Relaxed structures: Pm-3m TbMg(100) on Pnma GeSe(001)

3 cells of TbMg(100) on 1 of GeSe(001), with [010] along [010]; the film is strained by −0.1% and −4.1% in the plane and +2.8% along its normal. The learned potential PET-MAD placed the film on the substrate, for up to three pairs of terminations. DFT then relaxed up to 6 Å on each side of the interface, with the rest of the substrate held and the rest of the film rigid, and the same atoms of each slab alone.

The interface (20 Ge, 12 Mg, 20 Se and 12 Tb atoms), relaxed in r2SCAN+rVV10:
64
Lattice="3.7854 0 0 0 10.9043 0 0 0 51.84" pbc="T T F"
Ge 2.84 0.512 6.795
Se 2.836 9.196 8.075
Se 0.948 1.534 8.155
Ge 0.944 4.102 8.62
Ge 0.943 9.579 9.755
Se 2.836 3.809 10.289
Se 0.947 7.088 10.37
Ge 2.839 1.29 10.941
Ge 2.841 6.818 12.065
Se 0.946 1.612 12.627
Se 2.839 9.292 12.73
Ge 0.946 4.108 13.21
Ge 0.946 9.56 14.433
Se 2.839 3.84 14.913
Se 0.946 7.064 15.016
Ge 2.839 1.344 15.496
Ge 2.839 6.796 16.718
Se 0.946 1.612 17.198
Se 2.839 9.292 17.301
Ge 0.946 4.108 17.781
Ge 0.946 9.56 19.004
Se 2.839 3.84 19.484
Se 0.946 7.064 19.587
Ge 2.839 1.344 20.067
Ge 2.839 6.796 21.289
Se 0.946 1.612 21.769
Se 2.839 9.292 21.872
Ge 0.946 4.108 22.352
Ge 0.946 9.56 23.575
Se 2.839 3.84 24.055
Se 0.954 7.108 24.179
Ge 2.842 1.378 25.06
Ge 2.848 7.128 25.853
Se 0.951 1.996 26.665
Se 2.853 9.36 26.811
Ge 2.851 4.855 26.964
Se 0.958 6.016 28.179
Ge 2.865 9.544 29.249
Tb 0.971 1.055 29.323
Se 2.864 2.987 30.243
Ge 2.865 7.275 30.442
Tb 0.972 5.109 30.792
Tb 0.973 9.123 31.562
Mg 2.868 3.403 33.111
Mg 2.868 0.276 33.205
Mg 2.869 6.952 33.169
Tb 0.977 9.009 35.131
Tb 0.976 5.259 35.181
Tb 0.976 1.727 35.365
Mg 2.869 3.515 37.192
Mg 2.869 7.15 37.192
Mg 2.869 10.785 37.192
Tb 0.977 1.698 39.139
Tb 0.977 5.332 39.139
Tb 0.977 8.967 39.139
Mg 2.871 3.515 41.077
Mg 2.871 7.15 41.077
Mg 2.871 10.784 41.077
Tb 0.975 1.698 43.042
Tb 0.975 5.332 43.042
Tb 0.975 8.967 43.042
Mg 2.869 3.516 45.051
Mg 2.869 7.15 45.051
Mg 2.869 10.785 45.051

The strained slab of Pm-3m TbMg(100) alone (12 Mg and 12 Tb atoms), relaxed in r2SCAN+rVV10:
24
Lattice="3.7854 0 0 0 10.9043 0 0 0 26.88" pbc="T T F"
Tb 0.988 1.739 6.646
Tb 0.988 5.373 6.646
Tb 0.988 9.008 6.646
Mg 2.881 3.555 8.508
Mg 2.881 7.19 8.508
Mg 2.881 10.825 8.508
Tb 0.989 1.738 10.437
Tb 0.989 5.373 10.437
Tb 0.989 9.007 10.437
Mg 2.882 3.554 12.412
Mg 2.882 7.189 12.412
Mg 2.882 10.824 12.412
Tb 0.989 1.737 14.359
Tb 0.989 5.372 14.359
Tb 0.989 9.007 14.359
Mg 2.884 3.554 16.297
Mg 2.884 7.189 16.297
Mg 2.884 10.823 16.297
Tb 0.988 1.737 18.262
Tb 0.988 5.372 18.262
Tb 0.988 9.006 18.262
Mg 2.882 3.555 20.271
Mg 2.882 7.19 20.271
Mg 2.882 10.824 20.271

The interface (20 Ge, 12 Mg, 20 Se and 12 Tb atoms), relaxed in r2SCAN+rVV10:
64
Lattice="3.7854 0 0 0 10.9043 0 0 0 51.2" pbc="T T F"
Ge 2.84 0.512 6.897
Se 2.836 9.196 8.177
Se 0.948 1.534 8.257
Ge 0.944 4.102 8.722
Ge 0.943 9.579 9.857
Se 2.836 3.809 10.391
Se 0.947 7.088 10.472
Ge 2.839 1.29 11.043
Ge 2.841 6.818 12.167
Se 0.946 1.612 12.729
Se 2.839 9.292 12.832
Ge 0.946 4.108 13.312
Ge 0.946 9.56 14.535
Se 2.839 3.84 15.015
Se 0.946 7.064 15.118
Ge 2.839 1.344 15.598
Ge 2.839 6.796 16.82
Se 0.946 1.612 17.3
Se 2.839 9.292 17.403
Ge 0.946 4.108 17.883
Ge 0.946 9.56 19.106
Se 2.839 3.84 19.586
Se 0.946 7.064 19.689
Ge 2.839 1.344 20.169
Ge 2.839 6.796 21.391
Se 0.946 1.612 21.871
Se 2.839 9.292 21.974
Ge 0.946 4.108 22.454
Ge 0.946 9.56 23.677
Se 2.839 3.84 24.157
Se 0.948 7.031 24.153
Ge 2.84 1.343 24.697
Ge 2.842 6.629 25.925
Se 2.841 9.302 26.282
Se 0.947 1.608 26.463
Ge 0.948 5.196 27.617
Ge 0.948 10.222 27.611
Mg 0.947 2.772 28.897
Ge 2.841 4.826 29.237
Se 2.841 8.416 29.968
Se 2.84 1.398 30.229
Mg 0.948 6.502 30.246
Mg 0.948 10.208 30.432
Tb 2.841 4.114 32.074
Tb 2.841 8.028 32.709
Tb 2.841 0.705 32.906
Mg 0.949 5.963 34.342
Mg 0.948 2.668 34.496
Mg 0.948 9.742 34.647
Tb 2.841 0.68 36.486
Tb 2.841 4.315 36.486
Tb 2.841 7.95 36.486
Mg 0.948 2.498 38.433
Mg 0.948 6.133 38.433
Mg 0.948 9.767 38.433
Tb 2.838 0.683 40.382
Tb 2.838 4.318 40.382
Tb 2.838 7.953 40.382
Mg 0.948 2.501 42.336
Mg 0.948 6.135 42.336
Mg 0.948 9.77 42.336
Tb 2.839 0.683 44.234
Tb 2.839 4.318 44.234
Tb 2.839 7.952 44.234

The strained slab of Pm-3m TbMg(100) alone (12 Mg and 12 Tb atoms), relaxed in r2SCAN+rVV10:
24
Lattice="3.7854 0 0 0 10.9043 0 0 0 26.88" pbc="T T F"
Mg 0.949 2.441 6.576
Mg 0.948 6.073 6.576
Mg 0.948 9.706 6.576
Tb 2.841 0.621 8.642
Tb 2.841 4.257 8.643
Tb 2.841 7.89 8.645
Mg 0.948 2.438 10.599
Mg 0.948 6.072 10.601
Mg 0.948 9.708 10.599
Tb 2.84 0.62 12.524
Tb 2.84 4.255 12.524
Tb 2.84 7.89 12.524
Mg 0.948 2.438 14.472
Mg 0.948 6.072 14.472
Mg 0.948 9.707 14.472
Tb 2.838 0.623 16.421
Tb 2.838 4.258 16.421
Tb 2.838 7.892 16.421
Mg 0.948 2.44 18.375
Mg 0.948 6.075 18.375
Mg 0.948 9.71 18.375
Tb 2.838 0.623 20.273
Tb 2.838 4.257 20.273
Tb 2.838 7.892 20.273
